Relaxed surfaces of PbSn3O8 (C222)

Miller indices refer to the conventional cell with roughly a = 5.7 Å, b = 10.2 Å, c = 5.7 Å. A slab's termination, or an adsorbate's site, needn't be the most stable one. Unless it was free, the lattice is the bulk crystal's, which may come from another functional.

A (111) slab (24 O, 3 Pb and 9 Sn atoms), relaxed in r2SCAN+rVV10 with the first 12 atoms held:
36
Lattice="5.8956 0 0 -2.7694 7.5959 0 0 0 24.4785" pbc="T T F"
O 1.225 2.596 10.974
O -0.101 6.415 10.998
Pb 3.126 3.289 11.767
Sn 1.742 7.087 11.767
O 2.873 5.399 11.947
O 4.284 1.509 11.964
O 0.458 0.163 12.536
O -0.868 3.983 12.56
Sn 0.178 2.199 12.72
Sn -1.206 6.024 12.696
O 0.61 6.682 13.415
O 1.968 2.856 13.505
O 2.8 3.188 7.249
O 1.299 6.912 7.229
O -0.142 2.175 7.858
O -1.502 5.828 7.931
Pb 3.067 7.579 7.986
Sn 4.492 3.781 8.074
O 1.81 0.662 8.78
Sn 1.619 2.753 8.86
O 0.415 4.445 8.852
Sn 0.211 6.514 8.933
O 3.43 3.363 9.71
O 1.992 7.197 9.771
O -0.127 2.086 14.706
O -1.602 5.879 14.666
Sn 1.686 2.752 15.599
Pb 0.276 6.56 15.61
O 2.92 1.111 15.695
O 1.533 4.804 15.698
Sn 4.742 1.736 16.373
Sn 3.319 5.497 16.361
O 3.505 3.421 16.507
O 2.16 7.24 16.543
O 0.518 2.338 17.206
O -0.948 6.091 17.273

A (101) slab (48 O, 6 Pb and 18 Sn atoms), relaxed in r2SCAN+rVV10:
72
Lattice="8.085 0 0 0 10.314 0 0 0 24.6223" pbc="T T F"
O 4.114 5.707 6.925
O 8.009 5.676 6.914
O 2.023 7.203 7.073
O 0.02 9.594 7.118
O 2.037 3.054 7.249
O 6.038 3.203 7.224
O 6.061 7.234 7.226
O 4.018 9.658 7.222
Pb 2.03 5.062 7.278
Sn 6.055 5.145 7.361
Sn 4.044 7.722 7.415
Sn 8.083 7.674 7.406
Pb 8.084 10.299 9.134
O 2.064 0.545 9.25
O 6.013 0.542 9.175
Sn 6.049 2.626 9.199
Sn 4.036 10.31 9.158
O 4.04 2.117 9.268
O 8.081 2.185 9.261
Sn 2.029 2.621 9.283
O 6.065 4.763 9.308
O 0.059 8.01 9.347
O 3.989 8.099 9.347
O 2.022 4.749 9.366
O 4.058 9.798 11.171
O 6.054 3.029 11.26
O 2.029 3.109 11.281
O 6.068 7.357 11.344
O 8.076 9.803 11.262
Sn 2.026 5.197 11.379
Pb 6.068 5.191 11.394
O 0.053 5.689 11.413
O 3.998 5.687 11.363
O 2.026 7.29 11.398
Sn 0.018 7.75 11.366
Sn 4.033 7.744 11.355
Sn 0.001 0.04 13.243
Pb 4.044 0.034 13.228
O 1.974 0.532 13.209
O 0.001 2.133 13.225
O 6.114 0.53 13.259
O 4.044 2.2 13.278
Sn 2.008 2.593 13.256
Sn 6.079 2.587 13.267
O 8.083 8.266 13.341
O 2.036 4.646 13.36
O 4.058 8.186 13.362
O 6.054 4.641 13.451
O 1.967 2.853 15.275
O 6.122 2.942 15.275
Sn 8.083 7.778 15.339
O 0.005 9.906 15.257
O 4.047 9.92 15.315
O 4.098 5.699 15.447
O 8.048 5.702 15.373
O 2.031 7.342 15.361
O 6.071 7.274 15.354
Sn 4.063 7.783 15.424
Pb 2.028 5.142 15.488
Sn 6.076 5.153 15.464
Sn 2.028 2.517 17.216
Sn 6.067 2.565 17.207
Pb 8.082 10.219 17.344
Sn 4.057 10.302 17.261
O 4.051 2.077 17.397
O 6.094 4.501 17.4
O 8.074 8.211 17.373
O 4.074 8.36 17.398
O 0.004 2.046 17.549
O 2.007 4.437 17.505
O 2.102 0.519 17.708
O 5.998 0.55 17.697

A (110) slab (24 O, 3 Pb and 9 Sn atoms), relaxed in r2SCAN+rVV10 with the first 16 atoms held:
36
Lattice="5.7195 0 0 0 5.8956 0 0 0 28.9906" pbc="T T F"
O 0 1.901 11.784
O 1.47 4.738 11.753
O 2.86 2.668 12.209
O 4.25 5.642 12.255
Sn 4.271 1.563 13.229
Sn 2.86 4.511 13.229
O 4.25 3.38 14.204
O 2.86 0.458 14.25
O 0 1.225 14.675
O 1.47 4.284 14.705
Sn 1.448 0.178 15.729
Pb 0 3.126 15.729
O 1.47 1.968 16.752
O 0 5.028 16.782
O 2.86 5.795 17.207
O 4.25 2.873 17.253
O 4.146 2.743 7.212
O 2.939 5.678 7.232
Sn 3.034 1.474 8.277
Sn 4.08 4.406 8.298
O 4.243 0.3 9.358
O 2.879 3.27 9.412
O 1.413 1.24 9.563
O 0.034 4.063 9.56
Pb 0.054 0.009 10.731
Sn 1.399 2.953 10.729
Sn 2.9 1.72 18.229
Sn 4.228 4.693 18.223
O 4.242 0.571 19.294
O 2.838 3.537 19.282
O 1.463 1.424 19.601
O 5.619 4.294 19.62
Sn 1.267 3.216 20.592
Pb 0.134 0.259 20.791
O 1.454 4.82 21.741
O 0.104 2.059 21.789

A (112) slab (40 O, 5 Pb and 15 Sn atoms), relaxed in r2SCAN+rVV10 with the first 20 atoms held:
60
Lattice="5.8956 0 0 0.3568 11.5176 0 0 0 26.6201" pbc="T T F"
Pb 0 0 11.44
Sn 1.563 2.888 11.424
O 3.38 3.745 11.89
O 1.901 0.914 11.963
O 5.795 7.042 12.174
O 1.515 9.899 12.208
Sn 1.742 7.928 12.681
Sn 3.305 10.798 12.697
O 4.738 0.158 13.224
O 3.584 8.814 13.188
O 1.225 3.424 13.399
O 2.873 6.392 13.404
Pb 3.126 4.339 13.923
Sn 4.689 7.227 13.907
O 5.028 5.253 14.446
O 0.61 8.084 14.372
O 4.284 2.72 14.69
O 3.025 11.381 14.657
Sn 4.511 0.749 15.164
Sn 0.178 3.62 15.179
O 1.593 1.119 6.937
O 6.032 9.965 7.175
Sn 1.837 10.766 7.774
Sn 3.068 1.912 7.949
O 3.093 9.157 8.017
O 4.686 2.946 8.156
O 3.333 0.029 8.495
O 1.305 6.255 8.455
Pb 3.057 7.178 8.944
Sn 4.895 9.967 8.87
O 4.982 8.027 9.453
O 0.791 10.854 9.488
O 4.322 5.552 9.593
O 2.58 2.771 9.677
Sn 4.513 3.597 10.129
Sn 0.217 6.444 10.204
O 0.429 4.473 10.733
O 1.976 7.429 10.745
O 5.641 2.048 10.866
O 4.424 10.508 10.913
O 0.471 1.641 15.708
O 1.91 4.555 15.748
O 4.297 7.659 15.831
O 6.029 10.75 15.878
Sn 1.596 0.051 16.422
Pb 6.129 8.717 16.474
O 3.453 0.883 16.879
O 2.183 9.585 17.03
O 5.622 4.196 17.072
O 1.445 7.084 17.158
Sn 3.276 7.913 17.519
Sn 1.507 5.141 17.737
O 4.88 8.827 18.191
O 2.708 3.615 18.278
O 1.344 0.59 18.45
O 3.359 6.054 18.426
Pb 3.031 1.594 18.845
Sn 4.556 4.409 18.754
O 0.338 5.218 19.39
O 4.621 2.532 19.674
